Relaxed structures from a DFT study of C at the coincidence interface of Rh(111) with Ti(0001)

They can include metastable forms and reference structures, such as a clean host or a free molecule. Learned potentials proposed many of the starting structures, and made any amorphous part.

A periodic cell (CRh96Ti52), relaxed in r2SCAN with the first 29 atoms held:
149
Lattice="10.749 0 0 -5.3745 9.3089 0 -5.3745 3.103 22.1486" pbc="T T T"
Ti -4.969 7.659 18.939
Ti -3.785 2.795 19.011
Ti -0.864 3.446 18.991
Ti 2.001 4.011 18.991
Ti 4.849 4.749 19.002
Ti -2.893 5.594 19.023
Ti 0.08 6.21 18.991
Ti 2.954 6.893 19.023
Ti -1.983 8.308 19.002
Ti 0.976 9.065 19.011
Ti -7.024 9.92 19.002
Ti -4.219 10.489 19.023
Ti -1.349 11.116 19.011
Rh 0.406 4.556 21.026
Rh -6.277 6.887 21.047
Rh -3.647 6.912 21.047
Rh -4.983 9.177 21.047
Rh -2.258 4.454 21.055
Rh -4.87 4.568 21.092
Rh 3.139 4.638 21.051
Rh -1.033 6.882 21.051
Rh 1.65 6.914 21.055
Rh -7.695 9.118 21.092
Rh -2.342 9.29 21.092
Rh -6.264 11.456 21.051
Rh -3.549 11.609 21.055
Rh 0.303 9.237 21.178
Rh -8.971 11.435 21.178
Rh -0.864 11.614 21.178
Rh 1.786 0.643 1.218
Rh 4.463 0.656 1.191
Rh 7.134 0.693 1.191
Rh 9.826 0.71 1.221
Rh 0.427 2.997 1.188
Rh 3.102 2.972 1.19
Rh 5.768 2.987 1.193
Rh 8.454 3.009 1.188
Rh -0.938 5.312 1.192
Rh 1.753 5.337 1.19
Rh 4.408 5.31 1.22
Rh 7.093 5.313 1.219
Rh -2.245 7.625 1.222
Rh 0.434 7.664 1.19
Rh 3.111 7.689 1.219
Rh 5.788 7.652 1.258
Rh -0.922 2.233 3.388
Rh 1.765 2.213 3.392
Rh 4.447 2.208 3.388
Rh 7.134 2.224 3.383
Rh -2.273 4.542 3.384
Rh 0.42 4.543 3.384
Rh 3.092 4.537 3.389
Rh 5.777 4.537 3.392
Rh -3.61 6.861 3.401
Rh -0.911 6.861 3.391
Rh 1.765 6.873 3.391
Rh 4.441 6.872 3.402
Rh -4.949 9.206 3.403
Rh -2.256 9.188 3.392
Rh 0.429 9.197 3.382
Rh 3.11 9.215 3.394
Rh 0.434 1.445 5.571
Rh 3.123 1.444 5.574
Rh 5.798 1.437 5.57
Rh 8.489 1.438 5.569
Rh -0.914 3.764 5.575
Rh 1.772 3.774 5.578
Rh 4.451 3.768 5.576
Rh 7.138 3.75 5.573
Rh -2.267 6.075 5.573
Rh 0.416 6.094 5.58
Rh 3.099 6.101 5.579
Rh 5.791 6.082 5.568
Rh -3.598 8.415 5.568
Rh -0.918 8.414 5.57
Rh 1.76 8.426 5.575
Rh 4.453 8.425 5.569
Rh -3.612 5.264 7.747
Rh -4.941 7.639 7.721
Rh -2.266 7.595 7.748
Rh -3.581 9.982 7.735
Rh -2.23 2.977 7.757
Rh 0.443 2.995 7.76
Rh 3.122 2.999 7.791
Rh 5.778 2.977 7.787
Rh -0.921 5.295 7.776
Rh 1.757 5.316 7.768
Rh 4.432 5.334 7.759
Rh 0.42 7.625 7.776
Rh 3.098 7.665 7.756
Rh -6.258 9.969 7.756
Rh -0.914 9.951 7.756
Rh 1.787 9.987 7.758
Rh -3.65 6.763 9.927
Rh -0.828 2.175 10.032
Rh 1.823 2.238 10.007
Rh 7.135 2.236 9.974
Rh 5.692 4.505 10.026
Rh 1.764 6.915 10.033
Rh 4.45 6.963 9.953
Rh -2.204 9.081 9.951
Rh -4.833 9.157 9.985
Rh 0.461 9.159 10
Rh 4.48 2.101 10.13
Rh -2.275 4.46 10.084
Rh 0.418 4.56 10.069
Rh 3.089 4.619 10.088
Rh -0.944 6.84 10.134
Rh 3.127 9.281 10.094
Ti -3.011 10.071 12.02
Ti -2.015 2.425 12.116
Ti 0.692 3.002 12.106
Ti 3.72 3.424 12.104
Ti -4.012 4.429 12.11
Ti -1.22 5.3 12.117
Ti 4.511 6.254 12.118
Ti -3.348 7.33 12.116
Ti -0.64 8.443 12.141
Ti 2.311 8.36 12.134
Ti -5.755 9.32 12.088
Ti 1.669 5.648 12.157
C -1.09 10.624 12.239
Ti 0.876 10.811 12.165
Ti -5.027 7.691 14.344
Ti -1.253 11.086 14.291
Ti -0.838 3.52 14.393
Ti 2.082 4.016 14.395
Ti 4.943 4.73 14.415
Ti -2.958 5.594 14.391
Ti -0.015 6.356 14.391
Ti 2.936 6.947 14.414
Ti -7.183 9.88 14.402
Ti -4.322 10.562 14.368
Ti -3.711 2.778 14.49
Ti -2.182 8.355 14.483
Ti 0.881 9.058 14.489
Ti 0.779 2.879 16.749
Ti 3.733 3.554 16.72
Ti -4.134 4.398 16.735
Ti -1.272 5.108 16.734
Ti 1.643 5.748 16.716
Ti -6.209 6.428 16.699
Ti -3.34 7.207 16.719
Ti -0.413 7.921 16.747
Ti 2.518 8.585 16.733
Ti -5.437 9.339 16.688
Ti -2.577 10.065 16.68
Ti 0.384 10.771 16.744
Ti -7.467 11.489 16.734

A periodic cell (CRh96Ti52), relaxed in r2SCAN with the first 29 atoms held:
149
Lattice="10.749 0 0 -5.3745 9.3089 0 -5.3745 3.103 22.1486" pbc="T T T"
Ti -4.969 7.659 18.939
Ti -3.785 2.795 19.011
Ti -0.864 3.446 18.991
Ti 2.001 4.011 18.991
Ti 4.849 4.749 19.002
Ti -2.893 5.594 19.023
Ti 0.08 6.21 18.991
Ti 2.954 6.893 19.023
Ti -1.983 8.308 19.002
Ti 0.976 9.065 19.011
Ti -7.024 9.92 19.002
Ti -4.219 10.489 19.023
Ti -1.349 11.116 19.011
Rh 0.406 4.556 21.026
Rh -6.277 6.887 21.047
Rh -3.647 6.912 21.047
Rh -4.983 9.177 21.047
Rh -2.258 4.454 21.055
Rh -4.87 4.568 21.092
Rh 3.139 4.638 21.051
Rh -1.033 6.882 21.051
Rh 1.65 6.914 21.055
Rh -7.695 9.118 21.092
Rh -2.342 9.29 21.092
Rh -6.264 11.456 21.051
Rh -3.549 11.609 21.055
Rh 0.303 9.237 21.178
Rh -8.971 11.435 21.178
Rh -0.864 11.614 21.178
Rh 1.764 0.653 1.216
Rh 4.442 0.666 1.188
Rh 7.113 0.704 1.19
Rh 9.804 0.719 1.219
Rh 0.406 3.006 1.186
Rh 3.081 2.982 1.185
Rh 5.745 2.997 1.184
Rh 8.432 3.018 1.187
Rh -0.957 5.322 1.183
Rh 1.73 5.348 1.184
Rh 4.387 5.322 1.218
Rh 7.073 5.323 1.215
Rh -2.264 7.635 1.216
Rh 0.415 7.674 1.182
Rh 3.089 7.701 1.213
Rh 5.767 7.663 1.255
Rh -0.957 2.248 3.385
Rh 1.73 2.229 3.386
Rh 4.411 2.224 3.375
Rh 7.1 2.241 3.377
Rh -2.303 4.561 3.384
Rh 0.384 4.561 3.375
Rh 3.056 4.554 3.381
Rh 5.744 4.554 3.384
Rh -3.641 6.877 3.398
Rh -0.944 6.876 3.375
Rh 1.728 6.891 3.376
Rh 4.407 6.89 3.397
Rh -4.982 9.221 3.397
Rh -2.289 9.202 3.386
Rh 0.394 9.212 3.377
Rh 3.075 9.232 3.389
Rh 0.393 1.465 5.567
Rh 3.078 1.461 5.567
Rh 5.753 1.453 5.553
Rh 8.445 1.462 5.571
Rh -0.955 3.78 5.57
Rh 1.724 3.794 5.569
Rh 4.402 3.791 5.553
Rh 7.102 3.776 5.559
Rh -2.307 6.097 5.567
Rh 0.372 6.111 5.568
Rh 3.047 6.128 5.558
Rh 5.745 6.107 5.561
Rh -3.645 8.435 5.561
Rh -0.968 8.428 5.559
Rh 1.71 8.448 5.566
Rh 4.405 8.45 5.561
Rh 5.738 3.009 7.694
Rh -3.658 5.307 7.739
Rh 4.36 5.364 7.74
Rh -2.325 7.624 7.743
Rh -5.006 7.658 7.71
Rh 3.026 7.69 7.736
Rh -6.314 10.002 7.738
Rh -3.624 9.997 7.734
Rh -2.289 3.011 7.78
Rh 0.393 3.022 7.761
Rh 3.053 3.033 7.759
Rh -0.967 5.319 7.765
Rh 1.697 5.352 7.763
Rh 0.353 7.651 7.768
Rh -0.961 9.955 7.755
Rh 1.719 10.001 7.77
Rh 4.338 2.159 9.921
Rh 5.647 4.622 9.909
Rh -4.936 9.2 9.892
Rh 7.094 2.241 9.991
Rh -3.749 6.825 9.985
Rh 4.345 7.007 9.958
Rh -2.292 9.125 10.036
Rh 3.087 9.323 10.025
Rh -0.876 2.217 10.062
Rh 1.783 2.222 10.068
Rh -2.346 4.52 10.079
Rh 0.378 4.564 10.088
Rh 3.013 4.649 10.071
Rh -1.05 6.827 10.056
Rh 1.659 6.966 10.064
Rh 0.382 9.234 10.086
C 5.624 3.052 11.071
Ti -2.089 2.178 12.13
Ti 0.777 2.898 12.145
Ti 3.823 3.57 12.143
Ti -1.136 5.086 12.128
Ti 1.737 5.658 12.128
Ti 4.703 6.327 12.115
Ti -3.146 7.318 12.138
Ti -0.295 7.905 12.092
Ti 2.531 8.451 12.119
Ti -5.474 9.344 12.102
Ti -2.488 10.142 12.133
Ti -3.947 4.343 12.215
Ti 0.462 10.709 12.293
Ti -0.825 3.364 14.395
Ti 2.105 4.04 14.408
Ti 5.003 4.764 14.44
Ti -2.831 5.563 14.424
Ti 0.069 6.232 14.381
Ti 2.985 6.909 14.383
Ti -4.923 7.655 14.362
Ti -1.957 8.408 14.415
Ti -7.034 9.823 14.409
Ti -4.12 10.481 14.383
Ti -3.666 2.665 14.486
Ti 0.91 9.025 14.474
Ti -1.246 11.218 14.47
Ti 0.817 2.857 16.74
Ti -4.105 4.372 16.735
Ti -1.227 5.051 16.745
Ti 1.694 5.742 16.74
Ti -6.178 6.439 16.706
Ti -3.278 7.208 16.699
Ti -0.39 7.905 16.746
Ti 2.541 8.568 16.72
Ti -5.393 9.333 16.696
Ti -2.529 10.026 16.726
Ti 3.738 3.574 16.752
Ti 0.419 10.749 16.775
Ti -7.452 11.472 16.753

A periodic cell (CRh96Ti52), relaxed in r2SCAN with the first 29 atoms held:
149
Lattice="10.749 0 0 -5.3745 9.3089 0 -5.3745 3.103 22.1486" pbc="T T T"
Ti -4.969 7.659 18.939
Ti -3.785 2.795 19.011
Ti -0.864 3.446 18.991
Ti 2.001 4.011 18.991
Ti 4.849 4.749 19.002
Ti -2.893 5.594 19.023
Ti 0.08 6.21 18.991
Ti 2.954 6.893 19.023
Ti -1.983 8.308 19.002
Ti 0.976 9.065 19.011
Ti -7.024 9.92 19.002
Ti -4.219 10.489 19.023
Ti -1.349 11.116 19.011
Rh 0.406 4.556 21.026
Rh -6.277 6.887 21.047
Rh -3.647 6.912 21.047
Rh -4.983 9.177 21.047
Rh -2.258 4.454 21.055
Rh -4.87 4.568 21.092
Rh 3.139 4.638 21.051
Rh -1.033 6.882 21.051
Rh 1.65 6.914 21.055
Rh -7.695 9.118 21.092
Rh -2.342 9.29 21.092
Rh -6.264 11.456 21.051
Rh -3.549 11.609 21.055
Rh 0.303 9.237 21.178
Rh -8.971 11.435 21.178
Rh -0.864 11.614 21.178
Rh 1.748 0.63 1.214
Rh 4.427 0.642 1.191
Rh 7.096 0.679 1.192
Rh 9.785 0.697 1.219
Rh 0.39 2.985 1.188
Rh 3.066 2.96 1.182
Rh 5.729 2.973 1.187
Rh 8.415 2.996 1.185
Rh -0.973 5.3 1.184
Rh 1.718 5.326 1.19
Rh 4.372 5.3 1.215
Rh 7.058 5.299 1.207
Rh -2.278 7.609 1.215
Rh 0.4 7.651 1.188
Rh 3.074 7.678 1.217
Rh 5.751 7.639 1.251
Rh -0.983 2.215 3.381
Rh 1.706 2.192 3.38
Rh 4.389 2.188 3.377
Rh 7.072 2.205 3.383
Rh -2.335 4.525 3.379
Rh 0.36 4.528 3.382
Rh 3.037 4.517 3.382
Rh 5.721 4.515 3.383
Rh -3.667 6.834 3.388
Rh -0.973 6.841 3.379
Rh 1.707 6.856 3.388
Rh 4.384 6.85 3.396
Rh -5.008 9.182 3.392
Rh -2.313 9.162 3.385
Rh 0.368 9.178 3.386
Rh 3.05 9.197 3.388
Rh -3.684 8.368 5.545
Rh 0.358 1.414 5.556
Rh 3.043 1.404 5.554
Rh 5.721 1.413 5.577
Rh 8.413 1.415 5.565
Rh -0.996 3.739 5.562
Rh 4.379 3.736 5.562
Rh 7.065 3.726 5.572
Rh 1.692 3.751 5.556
Rh 5.714 6.046 5.562
Rh -2.34 6.05 5.565
Rh 0.342 6.075 5.569
Rh 3.023 6.074 5.572
Rh -0.999 8.391 5.57
Rh 1.682 8.407 5.57
Rh 4.374 8.397 5.559
Rh 0.339 2.98 7.723
Rh 3.017 2.957 7.699
Rh -5.053 7.572 7.713
Rh -2.366 7.566 7.748
Rh 2.992 7.639 7.735
Rh -6.355 9.945 7.729
Rh -3.669 9.886 7.706
Rh -2.331 2.951 7.763
Rh 5.707 2.96 7.782
Rh -3.696 5.246 7.756
Rh -1.012 5.276 7.758
Rh 1.66 5.303 7.775
Rh 4.34 5.283 7.76
Rh 0.311 7.609 7.761
Rh -1.008 9.919 7.78
Rh 1.684 9.954 7.773
Rh 1.61 2.061 9.828
Rh 4.263 6.853 9.949
Rh -5.021 9.063 9.917
Rh 4.356 2.133 10.019
Rh -0.944 2.152 10.048
Rh 2.953 4.527 10.014
Rh -3.807 6.718 10.015
Rh 1.606 6.92 10.046
Rh 3.043 9.242 9.993
Rh 7.021 2.194 10.09
Rh -2.37 4.431 10.06
Rh 0.305 4.525 10.07
Rh 5.582 4.476 10.077
Rh -1.097 6.787 10.066
Rh -2.363 9.062 10.06
Rh 0.324 9.209 10.064
C 2.814 2.841 11.087
Ti -2.07 2.275 12.129
Ti 0.871 3.027 12.132
Ti -3.909 4.481 12.087
Ti -1.097 5.156 12.127
Ti 1.824 5.735 12.113
Ti 4.833 6.542 12.136
Ti -3.104 7.423 12.109
Ti -0.257 7.954 12.096
Ti 2.55 8.54 12.121
Ti -5.377 9.541 12.114
Ti -2.402 10.286 12.159
Ti 0.51 10.81 12.189
Ti 4.017 3.737 12.413
Ti -3.691 2.767 14.429
Ti -0.776 3.419 14.393
Ti -2.783 5.624 14.367
Ti 0.138 6.305 14.372
Ti 3.03 6.949 14.383
Ti -4.861 7.79 14.379
Ti -1.935 8.46 14.418
Ti 0.945 9.145 14.431
Ti -6.992 9.882 14.401
Ti -4.07 10.595 14.403
Ti 2.108 4.122 14.466
Ti 5.144 4.938 14.505
Ti -1.121 11.233 14.511
Ti 3.768 3.601 16.746
Ti -4.061 4.398 16.73
Ti -1.201 5.093 16.738
Ti 1.714 5.781 16.748
Ti -6.161 6.492 16.718
Ti -3.259 7.225 16.697
Ti -0.367 7.954 16.738
Ti 2.557 8.591 16.708
Ti -5.371 9.379 16.701
Ti -2.518 10.048 16.728
Ti -7.448 11.507 16.738
Ti 0.827 2.886 16.753
Ti 0.464 10.781 16.786

A periodic cell (CRh96Ti52), relaxed in r2SCAN with the first 29 atoms held:
149
Lattice="10.749 0 0 -5.3745 9.3089 0 -5.3745 3.103 22.1486" pbc="T T T"
Ti -4.969 7.659 18.939
Ti -3.785 2.795 19.011
Ti -0.864 3.446 18.991
Ti 2.001 4.011 18.991
Ti 4.849 4.749 19.002
Ti -2.893 5.594 19.023
Ti 0.08 6.21 18.991
Ti 2.954 6.893 19.023
Ti -1.983 8.308 19.002
Ti 0.976 9.065 19.011
Ti -7.024 9.92 19.002
Ti -4.219 10.489 19.023
Ti -1.349 11.116 19.011
Rh 0.406 4.556 21.026
Rh -6.277 6.887 21.047
Rh -3.647 6.912 21.047
Rh -4.983 9.177 21.047
Rh -2.258 4.454 21.055
Rh -4.87 4.568 21.092
Rh 3.139 4.638 21.051
Rh -1.033 6.882 21.051
Rh 1.65 6.914 21.055
Rh -7.695 9.118 21.092
Rh -2.342 9.29 21.092
Rh -6.264 11.456 21.051
Rh -3.549 11.609 21.055
Rh 0.303 9.237 21.178
Rh -8.971 11.435 21.178
Rh -0.864 11.614 21.178
Rh 1.777 0.653 1.215
Rh 4.456 0.663 1.185
Rh 7.126 0.703 1.185
Rh 9.818 0.718 1.22
Rh 0.418 3.005 1.19
Rh 3.092 2.98 1.183
Rh 5.757 2.995 1.185
Rh 8.445 3.018 1.184
Rh -0.945 5.321 1.19
Rh 1.743 5.344 1.19
Rh 4.398 5.319 1.219
Rh 7.086 5.321 1.216
Rh -2.252 7.633 1.22
Rh 0.427 7.672 1.184
Rh 3.101 7.698 1.216
Rh 5.78 7.66 1.254
Rh -0.936 2.245 3.389
Rh 1.751 2.227 3.387
Rh 4.434 2.222 3.37
Rh 7.119 2.235 3.37
Rh 3.077 4.549 3.389
Rh 5.765 4.547 3.385
Rh -2.283 4.555 3.388
Rh 0.405 4.556 3.39
Rh -3.621 6.873 3.395
Rh -0.925 6.874 3.389
Rh 1.748 6.885 3.387
Rh 4.425 6.884 3.395
Rh -4.963 9.22 3.395
Rh -2.266 9.202 3.385
Rh 0.413 9.212 3.37
Rh 3.092 9.229 3.386
Rh 5.773 6.091 5.545
Rh -3.607 8.438 5.545
Rh 4.425 8.449 5.545
Rh 0.422 1.464 5.571
Rh 3.112 1.466 5.56
Rh 5.78 1.454 5.567
Rh 8.467 1.457 5.568
Rh -0.934 3.774 5.583
Rh 1.752 3.789 5.582
Rh 4.433 3.779 5.569
Rh 7.124 3.758 5.561
Rh -2.281 6.088 5.57
Rh 0.396 6.107 5.582
Rh 3.075 6.117 5.57
Rh -0.935 8.434 5.568
Rh 1.729 8.446 5.56
Rh -4.97 7.658 7.643
Rh -3.636 5.29 7.734
Rh 4.41 5.354 7.736
Rh -2.29 7.625 7.736
Rh 3.062 7.688 7.732
Rh -6.281 9.997 7.736
Rh -3.586 9.997 7.732
Rh -2.263 2.994 7.776
Rh 0.424 3.014 7.778
Rh 3.091 3.027 7.777
Rh 5.766 3.003 7.768
Rh -0.94 5.311 7.778
Rh 1.731 5.344 7.778
Rh 0.386 7.648 7.776
Rh -0.932 9.975 7.767
Rh 1.754 9.998 7.767
Rh -3.657 6.81 9.867
Rh 4.386 6.949 9.866
Rh -4.891 9.221 9.865
Rh 5.677 4.531 10.036
Rh -2.209 9.136 10.037
Rh 3.119 9.315 10.038
Rh -0.84 2.202 10.097
Rh 1.842 2.223 10.059
Rh 4.453 2.199 10.065
Rh 7.086 2.23 10.065
Rh -2.332 4.478 10.061
Rh 0.405 4.557 10.084
Rh 3.067 4.655 10.097
Rh -1.011 6.813 10.097
Rh 1.705 6.968 10.06
Rh 0.421 9.241 10.062
C -4.97 7.66 11.121
Ti -2.164 2.23 12.123
Ti 0.759 2.917 12.133
Ti 3.712 3.491 12.124
Ti -4.063 4.356 12.124
Ti -1.187 5.073 12.134
Ti 1.652 5.678 12.133
Ti -0.321 7.947 12.125
Ti 2.472 8.524 12.126
Ti -2.556 10.094 12.126
Ti 4.506 6.248 12.173
Ti -3.11 7.259 12.172
Ti -5.548 9.471 12.173
Ti 0.412 10.76 12.184
Ti -3.744 2.676 14.44
Ti -0.842 3.353 14.391
Ti 2.076 4.073 14.391
Ti 4.945 4.731 14.431
Ti -2.905 5.511 14.395
Ti -0.005 6.241 14.392
Ti 2.891 6.948 14.395
Ti -4.966 7.66 14.437
Ti -2.011 8.395 14.431
Ti 0.857 9.093 14.44
Ti -7.083 9.85 14.431
Ti -4.136 10.518 14.394
Ti -1.259 11.208 14.439
Ti 0.796 2.866 16.741
Ti 3.715 3.565 16.748
Ti -4.13 4.369 16.721
Ti -1.252 5.06 16.742
Ti 1.672 5.739 16.741
Ti -6.207 6.441 16.689
Ti -3.296 7.195 16.689
Ti -0.391 7.918 16.749
Ti 2.513 8.577 16.721
Ti -5.404 9.341 16.689
Ti -2.54 10.029 16.721
Ti -7.483 11.493 16.749
Ti 0.405 10.762 16.772

A periodic cell (CRh96Ti52), relaxed in r2SCAN with the first 29 atoms held:
149
Lattice="10.749 0 0 -5.3745 9.3089 0 -5.3745 3.103 22.1486" pbc="T T T"
Ti -4.969 7.659 18.939
Ti -3.785 2.795 19.011
Ti -0.864 3.446 18.991
Ti 2.001 4.011 18.991
Ti 4.849 4.749 19.002
Ti -2.893 5.594 19.023
Ti 0.08 6.21 18.991
Ti 2.954 6.893 19.023
Ti -1.983 8.308 19.002
Ti 0.976 9.065 19.011
Ti -7.024 9.92 19.002
Ti -4.219 10.489 19.023
Ti -1.349 11.116 19.011
Rh 0.406 4.556 21.026
Rh -6.277 6.887 21.047
Rh -3.647 6.912 21.047
Rh -4.983 9.177 21.047
Rh -2.258 4.454 21.055
Rh -4.87 4.568 21.092
Rh 3.139 4.638 21.051
Rh -1.033 6.882 21.051
Rh 1.65 6.914 21.055
Rh -7.695 9.118 21.092
Rh -2.342 9.29 21.092
Rh -6.264 11.456 21.051
Rh -3.549 11.609 21.055
Rh 0.303 9.237 21.178
Rh -8.971 11.435 21.178
Rh -0.864 11.614 21.178
Rh 1.78 0.639 1.217
Rh 4.459 0.649 1.188
Rh 7.128 0.687 1.191
Rh 9.82 0.705 1.22
Rh 0.422 2.991 1.19
Rh 3.097 2.965 1.185
Rh 5.763 2.98 1.189
Rh 8.448 3.003 1.189
Rh -0.944 5.307 1.19
Rh 1.746 5.33 1.188
Rh 4.403 5.304 1.214
Rh 7.09 5.307 1.216
Rh -2.249 7.62 1.22
Rh 0.429 7.658 1.188
Rh 3.106 7.684 1.214
Rh 5.784 7.646 1.252
Rh -0.931 2.222 3.384
Rh 1.757 2.203 3.391
Rh 4.437 2.196 3.381
Rh 7.124 2.213 3.385
Rh -2.281 4.535 3.389
Rh 0.411 4.535 3.387
Rh 3.084 4.523 3.38
Rh 5.77 4.523 3.385
Rh -3.615 6.854 3.397
Rh -0.922 6.854 3.39
Rh 1.752 6.864 3.384
Rh 4.432 6.86 3.382
Rh -4.955 9.196 3.397
Rh -2.262 9.179 3.392
Rh 0.417 9.188 3.382
Rh 3.098 9.205 3.385
Rh 4.444 8.398 5.545
Rh 0.426 1.427 5.57
Rh 3.112 1.431 5.578
Rh 5.785 1.422 5.571
Rh 8.48 1.417 5.564
Rh -0.927 3.746 5.567
Rh 7.126 3.737 5.572
Rh 1.762 3.765 5.575
Rh 4.439 3.753 5.566
Rh -2.282 6.064 5.574
Rh 0.405 6.08 5.581
Rh 3.089 6.087 5.556
Rh 5.776 6.07 5.551
Rh -3.61 8.403 5.564
Rh -0.932 8.404 5.577
Rh 1.746 8.411 5.569
Rh -2.262 2.946 7.739
Rh 0.439 2.973 7.741
Rh 4.418 5.314 7.737
Rh -4.952 7.61 7.706
Rh 3.073 7.645 7.732
Rh -6.267 9.944 7.727
Rh 3.099 2.995 7.774
Rh 5.775 2.965 7.771
Rh -3.618 5.246 7.751
Rh -0.936 5.287 7.757
Rh 1.731 5.309 7.773
Rh -2.285 7.591 7.756
Rh 0.394 7.615 7.777
Rh -0.928 9.941 7.772
Rh -3.586 9.962 7.753
Rh 1.768 9.957 7.766
Rh 4.423 6.92 9.899
Rh -0.807 2.068 9.963
Rh -2.353 4.44 10.036
Rh 5.678 4.495 10.02
Rh -3.678 6.743 9.96
Rh -4.838 9.108 9.96
Rh -2.21 9.105 10.038
Rh 3.148 9.238 10.023
Rh 7.081 2.15 10.05
Rh 1.874 2.184 10.079
Rh 4.46 2.16 10.075
Rh 0.445 4.564 10.052
Rh 3.071 4.621 10.057
Rh -1.005 6.812 10.082
Rh 1.723 6.935 10.069
Rh 0.428 9.203 10.06
C -0.918 3.611 11.173
Ti -2.227 2.227 12.106
Ti 3.722 3.574 12.108
Ti -4.047 4.447 12.125
Ti 4.569 6.377 12.108
Ti -3.292 7.41 12.116
Ti -0.356 8.017 12.114
Ti 2.434 8.556 12.139
Ti -5.553 9.427 12.115
Ti -2.561 10.148 12.135
Ti 0.803 2.904 12.167
Ti -1.227 5.332 12.247
Ti 1.669 5.717 12.156
Ti 0.376 10.833 12.19
Ti -3.76 2.743 14.436
Ti 2.06 4.103 14.403
Ti 4.924 4.79 14.407
Ti -2.962 5.612 14.415
Ti 0.054 6.337 14.436
Ti 2.913 6.994 14.39
Ti -4.991 7.717 14.359
Ti -2.027 8.409 14.41
Ti 0.839 9.17 14.439
Ti -7.078 9.909 14.407
Ti -4.17 10.524 14.395
Ti -1.289 11.262 14.438
Ti -0.88 3.429 14.467
Ti 0.785 2.89 16.728
Ti 3.72 3.592 16.745
Ti -4.14 4.398 16.72
Ti -1.262 5.088 16.734
Ti 1.682 5.758 16.747
Ti -6.2 6.46 16.693
Ti -3.305 7.241 16.703
Ti 2.502 8.598 16.713
Ti -5.426 9.357 16.698
Ti -2.544 10.05 16.719
Ti -7.486 11.51 16.737
Ti -0.407 7.959 16.751
Ti 0.399 10.789 16.777
